Relaxed structures: Fm-3m Ag(111) on F-43m GaAs(111)B

7 cells of Ag(111) on 4 of GaAs(111)B, with [12-3] along [10-1]; the film is strained by +4.6% and +4.6% in the plane and −3.5% along its normal. The learned potential PET-MAD placed the film on the substrate, for up to three pairs of terminations. DFT then relaxed up to 6 Å on each side of the interface, with the rest of the substrate held and the rest of the film rigid, and the same atoms of each slab alone.

The interface (35 Ag, 28 As and 28 Ga atoms), relaxed in r2SCAN+rVV10:
91
Lattice="7.9899 0 0 -3.9949 6.9194 0 0 0 44.8" pbc="T T F"
As -0.003 0.291 6.741
Ga 3.992 2.481 6.657
As -1.746 3.308 6.74
As 1.741 3.31 6.738
Ga -2.154 5.673 6.658
Ga 2.153 5.671 6.654
As 0 6.915 6.801
Ga 0.002 0.004 9.223
Ga -1.991 3.454 9.223
Ga 1.993 3.455 9.22
Ga 0.003 6.918 9.297
As 1.993 1.155 10.087
As 6.001 1.155 10.088
As 0.002 4.604 10.087
As 3.996 4.611 10.077
Ga 1.998 1.153 12.524
Ga 5.992 1.153 12.524
Ga 0 4.613 12.524
Ga 3.995 4.613 12.524
As 0 2.307 13.339
As 3.995 2.307 13.339
As -1.998 5.766 13.339
As 1.998 5.766 13.339
Ga 0 2.307 15.786
Ga 3.995 2.307 15.786
Ga -1.998 5.766 15.786
Ga 1.998 5.766 15.786
As 0 0 16.601
As 3.995 0 16.601
As -1.997 3.46 16.601
As 1.997 3.46 16.601
Ga 0 0 19.047
Ga 3.995 0 19.047
Ga -1.997 3.46 19.047
Ga 1.997 3.46 19.047
As 1.998 1.153 19.863
As 5.992 1.153 19.863
As 0 4.613 19.863
As 3.995 4.613 19.863
Ga 1.998 1.153 22.309
Ga 5.992 1.153 22.309
Ga 0 4.613 22.309
Ga 3.995 4.613 22.309
As 0 2.304 23.121
As 3.995 2.307 23.111
As -2.004 5.766 23.139
As 2 5.779 23.128
Ga -0.006 2.275 25.566
Ga 3.997 2.315 25.554
Ga -2.068 5.813 25.597
Ga 2.042 5.862 25.578
As 2.017 3.514 26.42
As 3.956 0.035 26.516
As 5.974 3.464 26.514
As -0.004 0.051 26.638
Ga 0.037 4.58 27.737
Ag 6.385 0.152 29.037
Ag 1.129 1.277 29.044
Ag 4.07 2.262 29.058
Ag 4.702 5.253 29.055
Ag -1.305 3.059 29.221
Ag 2.044 4.091 29.151
Ag -0.545 6.526 29.198
Ag 0.554 2.892 31.335
Ag -1.623 4.945 31.337
Ag 1.229 5.807 31.317
Ag 2.808 1.033 31.397
Ag 5.698 1.774 31.39
Ag 3.594 3.897 31.378
Ag -3.953 6.851 31.353
Ag 4.6 0.596 33.62
Ag -0.536 1.584 33.62
Ag 2.317 2.573 33.62
Ag 5.171 3.561 33.62
Ag 0.034 4.55 33.62
Ag 2.888 5.538 33.62
Ag -2.248 6.527 33.62
Ag 6.313 0.263 35.886
Ag 1.177 1.252 35.886
Ag 4.03 2.24 35.886
Ag -1.106 3.229 35.886
Ag 1.748 4.217 35.886
Ag 4.601 5.206 35.886
Ag -0.535 6.194 35.886
Ag 2.889 0.924 38.148
Ag 5.742 1.913 38.148
Ag 0.606 2.901 38.148
Ag 3.459 3.89 38.148
Ag -1.677 4.878 38.148
Ag 1.176 5.867 38.148
Ag 4.03 6.855 38.148

The slab of F-43m GaAs(111)B alone (28 As and 28 Ga atoms), relaxed in r2SCAN+rVV10:
56
Lattice="7.9899 0 0 -3.9949 6.9194 0 0 0 34.56" pbc="T T F"
Ga 3.992 2.481 6.812
Ga -2.154 5.673 6.813
Ga 2.153 5.671 6.808
As -0.003 0.291 6.896
As -1.746 3.308 6.895
As 1.741 3.31 6.893
As 0 6.915 6.956
Ga 0.002 0.004 9.378
Ga -1.991 3.454 9.377
Ga 1.993 3.455 9.375
Ga 0.003 6.918 9.452
As 1.993 1.155 10.242
As 6.001 1.155 10.243
As 0.002 4.604 10.242
As 3.996 4.611 10.232
Ga 1.998 1.153 12.679
Ga 5.992 1.153 12.679
Ga 0 4.613 12.679
Ga 3.995 4.613 12.679
As 0 2.307 13.494
As 3.995 2.307 13.494
As -1.998 5.766 13.494
As 1.998 5.766 13.494
Ga 0 2.307 15.941
Ga 3.995 2.307 15.941
Ga -1.998 5.766 15.941
Ga 1.998 5.766 15.941
As 0 0 16.756
As 3.995 0 16.756
As -1.997 3.46 16.756
As 1.997 3.46 16.756
Ga 0 0 19.203
Ga 3.995 0 19.203
Ga -1.997 3.46 19.203
Ga 1.997 3.46 19.203
As 1.998 1.153 20.018
As 5.992 1.153 20.018
As 0 4.613 20.018
As 3.995 4.613 20.018
Ga 1.998 1.153 22.464
Ga 5.992 1.153 22.464
Ga 0 4.613 22.464
Ga 3.995 4.613 22.464
As 3.993 2.303 23.227
As -1.995 5.769 23.227
As 1.993 5.768 23.221
As -0.005 2.309 23.433
Ga 3.99 2.138 25.65
Ga 1.856 5.847 25.646
Ga -1.856 5.854 25.651
Ga -0.017 2.312 26.033
As 2.095 3.513 26.5
As 5.866 3.532 26.508
As 3.996 6.803 26.504
As 0.002 6.917 26.8
Ga 3.969 4.622 27.765

The strained slab of Fm-3m Ag(111) alone (35 Ag atoms), relaxed in r2SCAN+rVV10:
35
Lattice="7.9899 0 0 -3.9949 6.9194 0 0 0 22.4" pbc="T T F"
Ag 6.34 0.297 6.677
Ag 1.202 1.286 6.675
Ag 4.056 2.275 6.677
Ag -1.08 3.264 6.676
Ag 1.773 4.251 6.677
Ag 4.627 5.241 6.676
Ag -0.508 6.229 6.677
Ag 2.918 0.957 8.934
Ag 5.773 1.944 8.934
Ag 0.636 2.935 8.934
Ag 3.49 3.923 8.934
Ag -1.647 4.91 8.934
Ag 1.205 5.899 8.934
Ag -3.93 6.888 8.933
Ag 4.632 0.627 11.197
Ag -0.504 1.615 11.197
Ag 2.349 2.604 11.197
Ag 5.203 3.593 11.197
Ag 0.067 4.581 11.197
Ag 2.92 5.569 11.197
Ag -2.216 6.558 11.197
Ag 6.345 0.295 13.463
Ag 1.209 1.283 13.463
Ag 4.062 2.272 13.463
Ag -1.074 3.26 13.463
Ag 1.78 4.249 13.463
Ag 4.633 5.237 13.463
Ag -0.503 6.226 13.463
Ag 2.921 0.955 15.725
Ag 5.774 1.944 15.725
Ag 0.638 2.932 15.725
Ag 3.491 3.921 15.725
Ag -1.645 4.909 15.725
Ag 1.209 5.898 15.725
Ag -3.928 6.886 15.725

The interface (35 Ag, 28 As and 28 Ga atoms), relaxed in r2SCAN+rVV10:
91
Lattice="7.9899 0 0 -3.9949 6.9194 0 0 0 48" pbc="T T F"
As -2.003 5.761 7.405
Ga -2.003 3.704 8.963
Ga -3.782 6.794 8.972
Ga -0.223 6.79 8.974
As 5.984 1.148 9.492
Ga 1.994 3.463 9.847
As 1.994 1.129 10.112
As -0.03 4.619 10.112
As 4.017 4.624 10.115
Ga 5.992 1.155 12.209
Ga 1.997 1.166 12.533
Ga 0.011 4.606 12.533
Ga 3.985 4.607 12.536
As 0 2.307 13.267
As 3.995 2.307 13.267
As -1.998 5.766 13.267
As 1.998 5.766 13.267
Ga 0 2.307 15.714
Ga 3.995 2.307 15.714
Ga -1.998 5.766 15.714
Ga 1.998 5.766 15.714
As 0 0 16.529
As 3.995 0 16.529
As -1.997 3.46 16.529
As 1.997 3.46 16.529
Ga 0 0 18.976
Ga 3.995 0 18.976
Ga -1.997 3.46 18.976
Ga 1.997 3.46 18.976
As 1.998 1.153 19.791
As 5.992 1.153 19.791
As 0 4.613 19.791
As 3.995 4.613 19.791
Ga 1.998 1.153 22.238
Ga 5.992 1.153 22.238
Ga 0 4.613 22.238
Ga 3.995 4.613 22.238
As 0 2.307 23.053
As 3.995 2.307 23.053
As -1.998 5.766 23.053
As 1.998 5.766 23.053
Ga -0.035 2.319 25.488
Ga -1.985 5.777 25.484
Ga 1.985 5.771 25.484
Ga 3.98 2.317 25.565
As 7.985 0.004 26.252
As -1.992 3.498 26.349
As 1.937 3.479 26.34
As 0.008 6.896 26.343
Ga 0.012 0.007 28.692
Ga 1.906 3.488 28.807
Ga -1.734 3.578 28.822
Ga 0.085 6.611 28.815
As 2.089 1.078 29.429
As 4.003 4.594 29.434
As 6.013 1.188 29.501
Ag 0.065 4.546 30.535
Ag 4.525 0.61 31.624
Ag -0.551 1.731 31.646
Ag 2.215 2.659 31.597
Ag 5.176 3.642 31.607
Ag 2.739 5.539 31.595
Ag -2.236 6.548 31.615
Ag 2.858 1.015 33.833
Ag 5.712 1.998 33.833
Ag 0.552 3.059 33.792
Ag 3.439 3.954 33.826
Ag -1.641 4.952 33.787
Ag 1.119 5.909 33.802
Ag -3.99 6.918 33.822
Ag 6.288 0.344 36.069
Ag 1.152 1.332 36.069
Ag 4.005 2.321 36.069
Ag -1.131 3.309 36.069
Ag 1.723 4.298 36.069
Ag 4.576 5.286 36.069
Ag -0.56 6.275 36.069
Ag 4.579 0.673 38.334
Ag -0.557 1.661 38.334
Ag 2.296 2.65 38.334
Ag 5.15 3.638 38.334
Ag 0.013 4.627 38.334
Ag 2.867 5.615 38.334
Ag -2.269 6.604 38.334
Ag 0.012 0.014 40.596
Ag 2.865 1.003 40.596
Ag 5.719 1.991 40.596
Ag 0.582 2.98 40.596
Ag 3.436 3.968 40.596
Ag -1.701 4.957 40.596
Ag 1.153 5.945 40.596

The slab of F-43m GaAs(111)B alone (28 As and 28 Ga atoms), relaxed in r2SCAN+rVV10:
56
Lattice="7.9899 0 0 -3.9949 6.9194 0 0 0 35.84" pbc="T T F"
As -2.003 5.761 6.703
Ga -2.003 3.704 8.261
Ga -3.782 6.794 8.27
Ga -0.223 6.79 8.272
As 5.984 1.148 8.79
Ga 1.994 3.463 9.145
As 1.994 1.129 9.41
As -0.03 4.619 9.41
As 4.017 4.624 9.413
Ga 5.992 1.155 11.507
Ga 1.997 1.166 11.831
Ga 0.011 4.606 11.831
Ga 3.985 4.607 11.835
As 0 2.307 12.566
As 3.995 2.307 12.566
As -1.998 5.766 12.566
As 1.998 5.766 12.566
Ga 0 2.307 15.012
Ga 3.995 2.307 15.012
Ga -1.998 5.766 15.012
Ga 1.998 5.766 15.012
As 0 0 15.827
As 3.995 0 15.827
As -1.997 3.46 15.827
As 1.997 3.46 15.827
Ga 0 0 18.274
Ga 3.995 0 18.274
Ga -1.997 3.46 18.274
Ga 1.997 3.46 18.274
As 1.998 1.153 19.089
As 5.992 1.153 19.089
As 0 4.613 19.089
As 3.995 4.613 19.089
Ga 1.998 1.153 21.536
Ga 5.992 1.153 21.536
Ga 0 4.613 21.536
Ga 3.995 4.613 21.536
As 0 2.307 22.351
As 3.995 2.307 22.351
As -1.998 5.766 22.351
As 1.998 5.766 22.351
Ga -0.008 2.287 24.794
Ga 3.988 2.31 24.823
Ga -2.019 5.778 24.796
Ga 2.01 5.782 24.794
As 7.985 0.002 25.58
As -1.97 3.481 25.626
As 1.954 3.484 25.618
As -0.005 6.884 25.626
Ga 7.983 0.003 28.005
Ga 3.984 0.524 28.015
Ga 2.435 3.206 28.003
Ga 5.532 3.205 28.015
As 1.917 1.129 29.087
As 6.055 1.115 29.092
As 3.975 4.693 29.087
